Relaxed structures from a DFT study of Hf(OtBu)4 adsorbed on amorphous Al2O3 with 7.2 OH per nm²

They can include metastable forms and reference structures, such as a clean host or a free molecule. Learned potentials proposed many of the starting structures, and made any amorphous part.

A slab (Al72C16H64HfO126), relaxed in r2SCAN+rVV10 with the first 104 atoms held:
279
Lattice="14.9465 0 0 -0.4733 14.8365 0 0 0 36" pbc="T T F"
H 10.179 3.767 5
H 2.469 11.185 5
H 1.038 0.044 5.199
H 8.275 7.462 5.199
H 3.041 3.541 5.731
H 10.277 10.959 5.731
O 0.355 0.411 5.761
O 10.582 3.503 5.829
O 7.592 7.829 5.761
O 2.872 10.921 5.829
H 12.92 3.476 6.071
H 5.21 10.895 6.071
O 3.419 3.941 6.52
O 10.655 11.36 6.52
H 5.532 0.909 6.611
H 12.769 8.327 6.611
O 12.959 4.206 6.703
H 6.51 6.627 6.696
O 5.249 11.624 6.703
H 13.746 14.045 6.696
O 0.907 3.279 6.923
O 9.609 5.759 6.856
O 8.144 10.697 6.923
O 1.899 13.177 6.856
O 2.869 1.349 7.008
O 5.553 1.782 7.013
O 10.105 8.767 7.008
O 12.79 9.2 7.013
O 9.796 0.95 7.106
Al 0.861 1.464 7.097
Al 9.611 2.621 7.104
O 7.967 3.343 7.13
Al 11.228 4.802 7.081
O 2.086 8.368 7.106
Al 8.097 8.883 7.097
Al 1.901 10.039 7.104
O 0.257 10.761 7.13
Al 3.518 12.22 7.081
O 6.423 5.827 7.281
O 13.659 13.245 7.281
Al 8.091 5.105 7.485
Al 0.382 12.523 7.485
Al 4.02 2.601 7.626
O 11.853 6.381 7.639
Al 11.257 10.019 7.626
O 4.143 13.8 7.639
O 14.057 1.818 7.656
O 6.348 9.236 7.656
Al 2.06 4.405 7.78
Al 10.14 7.227 7.85
Al 9.296 11.824 7.78
Al 2.43 14.646 7.85
Al 14.329 3.701 7.858
Al 6.62 11.12 7.858
O 3.364 5.818 8.201
O 10.601 13.236 8.201
Al 6.812 2.434 8.336
O 10.482 3.667 8.326
Al 14.049 9.853 8.336
O 2.772 11.086 8.326
Al 10.332 0.011 8.432
O 1.192 0.202 8.424
Al 2.622 7.429 8.432
O 8.428 7.62 8.424
O 5.396 3.583 8.509
O 0.506 5.039 8.528
Al 5.085 5.312 8.5
O 12.633 11.001 8.509
O 7.743 12.458 8.528
Al 12.322 12.73 8.5
O 2.82 3.28 8.972
O 10.057 10.698 8.972
Al 12.64 7.015 9.114
Al 4.93 14.433 9.114
O 6.635 0.832 9.174
Al 13.199 1.683 9.16
O 8.344 5.219 9.245
O 13.872 8.251 9.174
Al 5.489 9.102 9.16
O 0.634 12.637 9.245
O 11.574 0.961 9.329
O 3.864 8.38 9.329
O 13.266 3.426 9.36
O 5.556 10.844 9.36
O 3.74 0.205 9.503
O 10.977 7.623 9.503
O 8.234 2.634 9.619
O 0.524 10.053 9.619
Al 7.493 6.851 9.739
O 1.411 7.275 9.674
Al -0.216 14.27 9.739
O 8.648 14.694 9.674
Al 9.451 3.925 9.782
Al 1.741 11.344 9.782
O 5.783 6.028 9.955
O 13.02 13.446 9.955
O 13.334 5.786 10.122
O 5.624 13.205 10.122
Al 0.323 5.853 10.183
Al 7.559 13.271 10.183
O 14.385 0.993 10.252
O 6.675 8.411 10.252
Al 7.978 1.094 10.604
Al 0.268 8.512 10.604
Al 2.657 3.537 10.643
Al 9.878 10.977 10.646
Al 12.51 4.331 10.699
Al 4.816 11.737 10.704
O 3.005 11.914 10.931
O 10.707 4.46 10.956
Al 2.928 0.394 11.079
Al 11.051 0.924 11.082
Al 10.179 7.834 11.088
Al 3.341 8.337 11.078
O 1.118 4.368 11.185
O 8.627 6.926 11.205
O 8.345 11.806 11.219
O 0.894 14.355 11.224
O 3.996 4.328 11.501
O 11.234 11.761 11.495
O 9.551 1.707 11.562
O 2.812 2.076 11.568
O 0.141 6.919 11.62
O 1.845 9.127 11.558
O 4.654 9.453 11.64
O 10.058 9.523 11.582
O 7.383 14.335 11.627
O 6.605 1.685 11.745
O 12.369 2.047 11.673
Al 5.182 5.746 11.685
Al 12.414 13.172 11.682
O 13.884 9.122 11.773
Al 13.958 1.243 11.899
Al 6.237 8.657 11.904
O 3.73 6.913 12.052
O 10.963 14.341 12.057
O 11.391 7.208 12.174
O 3.609 14.568 12.23
O 6.637 4.753 12.319
O 13.892 12.202 12.324
O 12.702 4.524 12.513
O 6.237 7.058 12.529
O 5.037 11.912 12.484
O 13.458 14.49 12.532
Al 7.82 6.277 12.697
Al 0.093 13.7 12.713
Al 5.412 0.76 12.768
Al 6.635 3.09 12.822
Al 10.83 4.852 12.812
Al 12.667 8.22 12.781
Al 13.896 10.541 12.826
Al 3.244 12.352 12.778
Al 0.675 3.857 12.863
Al 7.86 11.304 12.909
O 14.51 2.49 12.992
O 6.776 9.919 12.99
Al 10.89 10.844 13.035
Al 3.675 3.447 13.053
Al 9.479 2.042 13.308
O 9.101 5.146 13.334
Al 0.353 6.893 13.324
Al 1.8 9.507 13.301
Al 7.549 14.283 13.331
Al 4.844 10.269 13.414
O 1.466 12.654 13.359
O 5.045 2.434 13.499
Al 12.551 2.791 13.471
O 10.791 3.168 13.541
O 12.303 9.889 13.493
O 3.091 10.646 13.5
H 8.681 4.244 13.651
H 1.071 11.731 13.661
O 8.063 2.9 13.793
O 2.051 3.137 13.766
O 0.105 5.214 13.801
O 1.812 7.766 13.843
O 0.395 10.399 13.772
O 9.266 10.565 13.778
O 9.501 0.317 13.855
O 3.975 5.087 13.905
Al 3.527 7.006 13.924
O 13.632 7.23 13.918
O 8.575 7.456 13.894
O 11.191 12.501 13.902
O 7.318 12.635 13.925
Al 10.737 14.394 13.926
O 5.922 14.703 13.932
O 1.243 0.027 14.002
Al 13.163 5.452 14.082
O 4.602 8.552 14.129
O 12.306 1.098 14.182
O 11.383 5.764 14.328
O 3.732 13.159 14.369
Al 1.481 1.671 14.623
Al 8.723 9.066 14.6
Al 5.526 12.998 14.597
Al 2.209 13.985 14.746
O 13.107 3.808 14.941
H 4.082 5.048 14.872
Al 9.87 6.546 14.857
H 11.226 12.444 14.873
H 5.046 8.43 14.977
O 5.26 11.137 15.039
H 12.611 0.979 15.091
O 3.019 0.919 15.29
O 10.241 8.334 15.341
H 13.91 3.427 15.351
H 6.04 10.72 15.474
H 3.791 1.263 15.742
O 3.648 6.676 15.671
H 0.382 9.026 15.679
O 7.496 9.545 15.732
O 10.837 14.096 15.693
H 7.822 0.473 15.783
O 0.319 2.216 15.794
H 10.801 8.64 16.054
O 9.193 5.895 16.294
H 3.455 7.375 16.296
O 2.05 13.124 16.267
H 8.044 13.754 16.325
H 10.219 14.544 16.27
H 5.667 1.118 16.383
H 0.021 11.326 16.445
O 5.456 13.272 16.405
H 9.307 4.971 16.509
H 1.473 7.921 16.542
H 7.389 9.024 16.53
C 7.479 14.639 16.629
H 0.403 2.009 16.724
C 0.71 8.691 16.66
O 2.447 10.365 16.926
H 1.39 13.286 16.939
Hf 3.784 11.799 17.081
H -0.149 8.242 17.167
C 6.141 14.234 17.241
H 8.539 0.339 17.38
C 5.723 0.63 17.362
H 5.825 8.181 17.446
C 1.23 9.867 17.478
C 0.166 10.967 17.465
H 4.724 0.34 17.693
H 14.161 10.582 17.84
O 5.136 10.714 17.948
H 6.132 1.353 18.071
H 7.634 10.121 18.117
H 0.465 11.798 18.106
H 4.258 8.274 18.248
H 2.613 0.263 18.379
C 5.333 8.384 18.401
H 7.168 12.787 18.438
C 6.435 13.579 18.584
O 3.211 12.711 18.696
H 0.777 14.002 18.709
H 2.163 8.537 18.905
C 1.49 9.397 18.907
C 5.63 9.797 18.9
H 5.544 13.138 19.021
H 5.662 7.627 19.116
C 7.136 10.012 19.08
C 1.65 14.497 19.147
H 6.845 14.314 19.281
H 0.559 9.098 19.393
H 1.946 10.194 19.488
H 7.581 9.174 19.621
H 7.323 10.923 19.651
C 2.624 13.472 19.738
H 4.727 0.071 19.904
H 1.753 0.327 19.928
H 3.876 9.811 20.174
C 4.94 10.031 20.243
H 1.048 12.043 20.186
H 5.06 11.075 20.539
C 3.71 14.202 20.529
C 1.871 12.547 20.692
H 4.423 13.486 20.943
H 5.378 9.396 21.016
H 2.547 11.792 21.098
H 3.261 14.751 21.358
H 1.459 13.121 21.524

A slab (Al72C16H64HfO126), relaxed in r2SCAN+rVV10 with the first 104 atoms held:
279
Lattice="14.9465 0 0 -0.4733 14.8365 0 0 0 36" pbc="T T F"
H 10.179 3.767 5
H 2.469 11.185 5
H 1.038 0.044 5.199
H 8.275 7.462 5.199
H 3.041 3.541 5.731
H 10.277 10.959 5.731
O 0.355 0.411 5.761
O 10.582 3.503 5.829
O 7.592 7.829 5.761
O 2.872 10.921 5.829
H 12.92 3.476 6.071
H 5.21 10.895 6.071
O 3.419 3.941 6.52
O 10.655 11.36 6.52
H 5.532 0.909 6.611
H 12.769 8.327 6.611
O 12.959 4.206 6.703
H 6.51 6.627 6.696
O 5.249 11.624 6.703
H 13.746 14.045 6.696
O 0.907 3.279 6.923
O 9.609 5.759 6.856
O 8.144 10.697 6.923
O 1.899 13.177 6.856
O 2.869 1.349 7.008
O 5.553 1.782 7.013
O 10.105 8.767 7.008
O 12.79 9.2 7.013
O 9.796 0.95 7.106
Al 0.861 1.464 7.097
Al 9.611 2.621 7.104
O 7.967 3.343 7.13
Al 11.228 4.802 7.081
O 2.086 8.368 7.106
Al 8.097 8.883 7.097
Al 1.901 10.039 7.104
O 0.257 10.761 7.13
Al 3.518 12.22 7.081
O 6.423 5.827 7.281
O 13.659 13.245 7.281
Al 8.091 5.105 7.485
Al 0.382 12.523 7.485
Al 4.02 2.601 7.626
O 11.853 6.381 7.639
Al 11.257 10.019 7.626
O 4.143 13.8 7.639
O 14.057 1.818 7.656
O 6.348 9.236 7.656
Al 2.06 4.405 7.78
Al 10.14 7.227 7.85
Al 9.296 11.824 7.78
Al 2.43 14.646 7.85
Al 14.329 3.701 7.858
Al 6.62 11.12 7.858
O 3.364 5.818 8.201
O 10.601 13.236 8.201
Al 6.812 2.434 8.336
O 10.482 3.667 8.326
Al 14.049 9.853 8.336
O 2.772 11.086 8.326
Al 10.332 0.011 8.432
O 1.192 0.202 8.424
Al 2.622 7.429 8.432
O 8.428 7.62 8.424
O 5.396 3.583 8.509
O 0.506 5.039 8.528
Al 5.085 5.312 8.5
O 12.633 11.001 8.509
O 7.743 12.458 8.528
Al 12.322 12.73 8.5
O 2.82 3.28 8.972
O 10.057 10.698 8.972
Al 12.64 7.015 9.114
Al 4.93 14.433 9.114
O 6.635 0.832 9.174
Al 13.199 1.683 9.16
O 8.344 5.219 9.245
O 13.872 8.251 9.174
Al 5.489 9.102 9.16
O 0.634 12.637 9.245
O 11.574 0.961 9.329
O 3.864 8.38 9.329
O 13.266 3.426 9.36
O 5.556 10.844 9.36
O 3.74 0.205 9.503
O 10.977 7.623 9.503
O 8.234 2.634 9.619
O 0.524 10.053 9.619
Al 7.493 6.851 9.739
O 1.411 7.275 9.674
Al -0.216 14.27 9.739
O 8.648 14.694 9.674
Al 9.451 3.925 9.782
Al 1.741 11.344 9.782
O 5.783 6.028 9.955
O 13.02 13.446 9.955
O 13.334 5.786 10.122
O 5.624 13.205 10.122
Al 0.323 5.853 10.183
Al 7.559 13.271 10.183
O 14.385 0.993 10.252
O 6.675 8.411 10.252
Al 7.978 1.094 10.604
Al 0.268 8.512 10.604
Al 2.66 3.538 10.645
Al 9.881 10.979 10.647
Al 12.509 4.331 10.699
Al 4.813 11.739 10.702
O 3.002 11.915 10.933
O 10.705 4.466 10.955
Al 2.931 0.395 11.08
Al 11.049 0.926 11.079
Al 10.178 7.834 11.088
Al 3.346 8.332 11.076
O 1.123 4.372 11.188
O 8.624 6.929 11.209
O 8.347 11.808 11.219
O 0.895 14.358 11.229
O 4 4.326 11.504
O 1.85 9.124 11.549
O 11.238 11.763 11.495
O 9.551 1.71 11.56
O 2.814 2.077 11.572
O 0.141 6.922 11.62
O 10.066 9.524 11.579
O 7.382 14.335 11.626
O 12.364 2.052 11.666
Al 5.184 5.745 11.685
O 4.651 9.444 11.65
Al 12.419 13.175 11.684
O 6.607 1.683 11.75
O 13.88 9.122 11.77
Al 13.956 1.248 11.897
Al 6.239 8.66 11.905
O 3.723 6.907 12.052
O 10.967 14.344 12.051
O 11.387 7.204 12.177
O 3.615 14.562 12.223
O 6.638 4.755 12.322
O 13.898 12.207 12.332
O 12.698 4.536 12.513
O 6.23 7.061 12.529
O 5.04 11.906 12.476
O 13.462 14.497 12.536
Al 7.816 6.286 12.705
Al 0.098 13.712 12.723
Al 5.414 0.757 12.777
Al 6.637 3.092 12.823
Al 10.829 4.869 12.811
Al 12.661 8.223 12.781
Al 13.897 10.542 12.822
Al 3.262 12.371 12.781
Al 0.675 3.859 12.865
Al 7.86 11.308 12.912
O 14.495 2.51 12.973
O 6.779 9.92 12.987
Al 10.894 10.85 13.036
Al 3.678 3.447 13.058
Al 9.483 2.048 13.306
O 9.099 5.158 13.342
Al 0.346 6.898 13.323
Al 1.808 9.511 13.281
Al 7.547 14.283 13.331
Al 4.849 10.274 13.426
O 1.474 12.663 13.369
O 5.048 2.435 13.499
Al 12.55 2.801 13.462
O 10.79 3.181 13.538
O 12.306 9.893 13.495
O 3.091 10.656 13.513
H 1.088 11.739 13.649
H 8.683 4.253 13.654
O 9.503 0.318 13.848
O 8.067 2.905 13.793
O 2.051 3.139 13.773
O 0.105 5.219 13.802
O 0.4 10.387 13.76
O 9.273 10.569 13.771
O 3.974 5.087 13.911
Al 3.518 7.003 13.917
O 13.628 7.236 13.921
O 8.564 7.467 13.907
O 1.8 7.775 13.851
O 11.196 12.511 13.901
O 7.324 12.638 13.932
Al 10.738 14.4 13.916
O 5.926 14.703 13.944
O 1.25 0.029 14.028
Al 13.159 5.456 14.085
O 4.582 8.551 14.14
O 12.298 1.107 14.173
O 11.381 5.772 14.335
O 3.749 13.18 14.369
Al 1.518 1.673 14.649
Al 8.72 9.081 14.611
Al 5.531 12.998 14.636
Al 2.225 13.984 14.764
O 13.108 3.81 14.942
H 4.019 5.055 14.884
Al 9.864 6.552 14.864
H 11.237 12.462 14.873
H 4.906 8.455 15.045
O 5.285 11.144 15.04
H 12.507 1.013 15.111
O 3.064 0.918 15.272
H 13.921 3.439 15.343
O 10.236 8.34 15.352
H 6.083 10.726 15.448
H 7.863 0.449 15.727
O 3.614 6.691 15.675
O 7.522 9.64 15.73
O 10.855 14.131 15.694
H 3.806 1.24 15.788
O 0.386 2.259 15.825
H 0.199 11.054 15.895
H 1.419 8.725 16.006
H 10.781 8.639 16.078
H 5.74 1.152 16.318
O 9.199 5.894 16.304
H 3.089 7.232 16.264
O 2.074 13.169 16.313
H 8.052 13.724 16.293
H 10.165 14.488 16.251
H 9.319 4.969 16.511
H 7.332 9.151 16.532
O 5.468 13.291 16.455
H 0.16 1.738 16.595
C 7.521 14.633 16.586
H 1.26 12.973 16.776
C -0.051 10.895 16.943
C 1.115 8.682 17.05
H 13.944 10.36 16.983
H 0.146 8.181 17.101
C 6.189 14.286 17.241
H 8.614 0.338 17.306
C 5.793 0.701 17.315
Hf 3.803 11.941 17.285
H -0.208 11.853 17.45
O 2.303 10.709 17.465
H 1.835 8.084 17.613
C 1.044 10.085 17.643
H 4.796 0.436 17.67
H 5.973 8.261 17.761
H 6.22 1.443 17.994
O 5.107 10.734 18.085
H 7.361 9.247 18.339
H 7.168 12.844 18.486
H 1.367 14.664 18.523
C 6.41 8.785 18.616
C 6.507 13.702 18.61
O 3.459 13.071 18.804
H 3.679 8.646 18.856
C 5.448 9.848 19.139
C 0.704 9.98 19.129
H 0.795 13.073 19.069
H 5.614 13.378 19.135
H 7.02 14.45 19.219
H -0.263 9.487 19.251
H 6.623 8.04 19.385
C 1.313 13.983 19.376
H 3.869 0.857 19.53
H 0.635 10.968 19.582
C 4.187 9.174 19.665
H 1.454 9.398 19.663
H 7.051 11.083 19.91
C 2.721 13.655 19.867
H 3.507 9.925 20.065
H 0.728 14.458 20.166
C 3.887 0.104 20.317
C 6.121 10.636 20.26
H 4.428 8.461 20.456
H 5.463 11.435 20.603
H 4.452 14.744 20.585
H 2.253 11.72 20.713
C 2.673 12.672 21.033
H 6.346 9.983 21.106
H 3.377 0.514 21.19
H 3.678 12.494 21.417
H 2.06 13.068 21.846

A slab (Al72C16H64HfO126), relaxed in r2SCAN+rVV10 with the first 104 atoms held:
279
Lattice="14.9465 0 0 -0.4733 14.8365 0 0 0 36" pbc="T T F"
H 10.179 3.767 5
H 2.469 11.185 5
H 1.038 0.044 5.199
H 8.275 7.462 5.199
H 3.041 3.541 5.731
H 10.277 10.959 5.731
O 0.355 0.411 5.761
O 10.582 3.503 5.829
O 7.592 7.829 5.761
O 2.872 10.921 5.829
H 12.92 3.476 6.071
H 5.21 10.895 6.071
O 3.419 3.941 6.52
O 10.655 11.36 6.52
H 5.532 0.909 6.611
H 12.769 8.327 6.611
O 12.959 4.206 6.703
H 6.51 6.627 6.696
O 5.249 11.624 6.703
H 13.746 14.045 6.696
O 0.907 3.279 6.923
O 9.609 5.759 6.856
O 8.144 10.697 6.923
O 1.899 13.177 6.856
O 2.869 1.349 7.008
O 5.553 1.782 7.013
O 10.105 8.767 7.008
O 12.79 9.2 7.013
O 9.796 0.95 7.106
Al 0.861 1.464 7.097
Al 9.611 2.621 7.104
O 7.967 3.343 7.13
Al 11.228 4.802 7.081
O 2.086 8.368 7.106
Al 8.097 8.883 7.097
Al 1.901 10.039 7.104
O 0.257 10.761 7.13
Al 3.518 12.22 7.081
O 6.423 5.827 7.281
O 13.659 13.245 7.281
Al 8.091 5.105 7.485
Al 0.382 12.523 7.485
Al 4.02 2.601 7.626
O 11.853 6.381 7.639
Al 11.257 10.019 7.626
O 4.143 13.8 7.639
O 14.057 1.818 7.656
O 6.348 9.236 7.656
Al 2.06 4.405 7.78
Al 10.14 7.227 7.85
Al 9.296 11.824 7.78
Al 2.43 14.646 7.85
Al 14.329 3.701 7.858
Al 6.62 11.12 7.858
O 3.364 5.818 8.201
O 10.601 13.236 8.201
Al 6.812 2.434 8.336
O 10.482 3.667 8.326
Al 14.049 9.853 8.336
O 2.772 11.086 8.326
Al 10.332 0.011 8.432
O 1.192 0.202 8.424
Al 2.622 7.429 8.432
O 8.428 7.62 8.424
O 5.396 3.583 8.509
O 0.506 5.039 8.528
Al 5.085 5.312 8.5
O 12.633 11.001 8.509
O 7.743 12.458 8.528
Al 12.322 12.73 8.5
O 2.82 3.28 8.972
O 10.057 10.698 8.972
Al 12.64 7.015 9.114
Al 4.93 14.433 9.114
O 6.635 0.832 9.174
Al 13.199 1.683 9.16
O 8.344 5.219 9.245
O 13.872 8.251 9.174
Al 5.489 9.102 9.16
O 0.634 12.637 9.245
O 11.574 0.961 9.329
O 3.864 8.38 9.329
O 13.266 3.426 9.36
O 5.556 10.844 9.36
O 3.74 0.205 9.503
O 10.977 7.623 9.503
O 8.234 2.634 9.619
O 0.524 10.053 9.619
Al 7.493 6.851 9.739
O 1.411 7.275 9.674
Al -0.216 14.27 9.739
O 8.648 14.694 9.674
Al 9.451 3.925 9.782
Al 1.741 11.344 9.782
O 5.783 6.028 9.955
O 13.02 13.446 9.955
O 13.334 5.786 10.122
O 5.624 13.205 10.122
Al 0.323 5.853 10.183
Al 7.559 13.271 10.183
O 14.385 0.993 10.252
O 6.675 8.411 10.252
Al 7.978 1.094 10.604
Al 0.268 8.512 10.604
Al 2.658 3.557 10.645
Al 9.904 10.974 10.643
Al 12.514 4.331 10.704
Al 4.805 11.746 10.698
O 10.708 4.461 10.955
O 2.997 11.877 10.954
Al 2.931 0.419 11.084
Al 11.049 0.914 11.085
Al 10.181 7.831 11.091
Al 3.341 8.334 11.087
O 1.119 4.376 11.194
O 8.622 6.937 11.21
O 8.368 11.795 11.192
O 0.907 14.344 11.209
O 3.998 4.342 11.515
O 11.249 11.755 11.505
O 9.553 1.71 11.558
O 2.792 2.1 11.566
O 0.146 6.92 11.621
O 1.842 9.119 11.571
O 10.061 9.521 11.58
O 7.377 14.339 11.611
O 12.362 2.023 11.682
Al 5.186 5.754 11.69
O 4.655 9.453 11.669
Al 12.423 13.171 11.69
O 6.647 1.7 11.773
O 13.885 9.115 11.781
Al 13.964 1.239 11.898
Al 6.252 8.658 11.897
O 3.724 6.919 12.072
O 10.949 14.329 12.068
O 11.386 7.197 12.181
O 3.656 14.638 12.187
O 6.65 4.777 12.315
O 13.888 12.19 12.327
O 12.704 4.522 12.515
O 6.234 7.07 12.534
O 5.001 11.934 12.502
O 13.465 14.486 12.534
Al 7.825 6.295 12.711
Al 0.11 13.71 12.712
Al 5.42 0.803 12.782
Al 6.648 3.122 12.827
Al 10.845 4.859 12.814
Al 12.668 8.203 12.791
Al 13.888 10.533 12.839
Al 3.132 12.257 12.803
Al 0.683 3.828 12.876
Al 7.927 11.258 12.872
O 14.481 2.501 12.974
O 6.784 9.926 12.962
Al 10.912 10.844 13.046
Al 3.672 3.451 13.07
Al 9.476 2.07 13.299
O 9.117 5.171 13.344
Al 0.339 6.868 13.325
Al 1.772 9.469 13.315
Al 7.565 14.303 13.312
O 1.41 12.594 13.36
O 5.067 2.468 13.491
Al 12.556 2.766 13.477
O 10.801 3.171 13.54
O 12.306 9.871 13.504
Al 4.855 10.202 13.462
O 3.092 10.585 13.541
H 8.686 4.256 13.66
H 0.984 11.675 13.673
O 8.081 2.956 13.794
O 2.058 3.123 13.791
O 0.109 5.193 13.806
O 0.379 10.367 13.805
O 9.297 10.54 13.792
O 7.35 12.625 13.796
O 1.333 0.06 13.91
O 9.467 0.356 13.853
O 3.967 5.095 13.933
Al 3.503 6.984 13.946
O 13.629 7.208 13.923
O 8.571 7.469 13.923
O 1.782 7.749 13.883
O 11.193 12.497 13.919
Al 10.694 14.386 13.932
O 5.911 14.637 13.9
Al 13.169 5.421 14.1
Al 5.472 12.849 14.081
O 12.274 1.064 14.217
O 4.602 8.514 14.184
O 11.395 5.747 14.344
O 3.704 13.162 14.3
Al 1.555 1.648 14.694
Al 8.775 9.058 14.66
Al 2.225 14.013 14.771
H 4.006 5.04 14.906
Al 9.868 6.513 14.858
O 5.41 11.208 14.94
H 11.142 12.421 14.887
O 13.117 3.772 14.95
H 12.535 0.999 15.145
H 4.866 8.417 15.109
H 6.214 10.821 15.347
O 3.065 0.893 15.367
H 13.912 3.382 15.374
O 10.281 8.296 15.361
O 3.583 6.703 15.71
O 10.564 14.056 15.684
H 13.766 14.288 15.65
O 0.358 2.154 15.835
O 7.587 9.614 15.799
H 10.846 8.571 16.083
H 9.885 14.534 16.158
H 3.405 0.917 16.305
H 5.498 1.777 16.264
O 9.172 5.873 16.289
H 2.978 7.159 16.294
H 14.312 12.745 16.318
O 1.771 13.249 16.291
H 12.578 13.173 16.346
H 5.142 14.153 16.296
H 2.109 12.356 16.419
C 13.593 13.555 16.443
H 9.298 4.958 16.536
H 0.336 1.627 16.649
H 7.391 9.065 16.56
H 13.279 1.24 17.258
C 5.688 1.807 17.339
H 2.36 9.856 17.268
H 3.999 10.508 17.433
C 5.386 14.144 17.361
H 6.762 1.94 17.485
H 6.473 14.166 17.471
O 3.789 0.43 17.823
H 5.173 2.671 17.765
H 5.003 13.219 17.798
C 13.756 14.208 17.814
O 0.103 14.803 17.916
H 12.179 0.051 17.969
C 5.21 0.526 18.014
C 13.187 0.466 18.024
C 3.182 10.021 17.971
H 3.53 9.05 18.332
Hf 1.858 14.039 18.438
O 2.309 12.144 18.581
H 14.373 12.366 18.783
H 12.633 12.658 18.846
C 13.61 13.143 18.902
H 13.333 0.941 18.996
H 0.699 10.117 19.114
C 2.708 10.906 19.127
C 5.507 0.558 19.507
H 4.707 11.578 19.608
H 6.581 0.629 19.684
C 1.51 10.273 19.828
H 13.719 13.589 19.892
H 5.017 1.416 19.968
H 4.66 14.491 19.994
C 3.844 11.145 20.119
H 1.775 9.309 20.268
O 1.818 14.439 20.326
H 4.157 10.214 20.595
H 1.152 10.932 20.621
H 3.516 11.842 20.892
H 14.884 0.6 21.029
H 1.155 1.88 21.002
C 0.803 1.007 21.554
C 1.439 14.797 21.636
H 3.487 1.426 21.833
H 0.095 13.113 21.828
C 3.129 0.537 22.354
H 1.738 12.799 22.406
C 0.944 13.546 22.359
H 3.463 14.64 22.38
H 0.489 1.324 22.55
H 2.878 0.816 23.38
H 0.631 13.782 23.379

The free adsorbate (C16H36HfO4), relaxed in r2SCAN+rVV10:
57
C16H36HfO4
Hf 0.003 0.023 -0.462
C 1.81 -3.603 0.476
C 1.858 -2.217 1.111
C 3.298 -1.723 1.219
C 1.187 -2.227 2.482
O 1.148 -1.326 0.277
H 2.357 -4.329 1.08
H 0.775 -3.937 0.383
H 2.253 -3.573 -0.521
H 3.319 -0.718 1.644
H 3.756 -1.689 0.229
H 3.892 -2.383 1.855
H 1.196 -1.223 2.909
H 1.702 -2.902 3.168
H 0.149 -2.553 2.387
C 1.442 3.563 -1.726
C 2.041 2.164 -1.841
C 3.156 1.969 -0.816
C 2.56 1.913 -3.253
O 1.016 1.225 -1.579
H 1.046 3.717 -0.719
H 2.193 4.33 -1.926
H 0.625 3.679 -2.439
H 3.978 2.667 -0.987
H 2.77 2.134 0.194
H 3.544 0.951 -0.874
H 1.747 2.016 -3.973
H 3.348 2.623 -3.512
H 2.963 0.902 -3.33
C -2.373 -2.366 -3.016
C -2.513 -1.619 -1.693
C -3.756 -0.733 -1.702
C -2.563 -2.601 -0.524
O -1.381 -0.786 -1.539
H -3.231 -3.018 -3.191
H -2.3 -1.655 -3.839
H -1.468 -2.976 -3.006
H -3.694 -0.011 -2.518
H -3.829 -0.184 -0.761
H -4.663 -1.328 -1.829
H -3.421 -3.272 -0.604
H -1.652 -3.203 -0.504
H -2.64 -2.056 0.421
C -0.272 2.27 2.925
C -1.386 1.69 2.058
C -2.247 2.804 1.469
C -2.24 0.713 2.861
O -0.791 0.981 0.992
H -0.681 2.829 3.768
H 0.357 1.466 3.312
H 0.351 2.942 2.332
H -2.73 3.384 2.258
H -3.02 2.38 0.826
H -1.631 3.476 0.87
H -2.719 1.213 3.705
H -1.62 -0.099 3.243
H -3.018 0.286 2.225
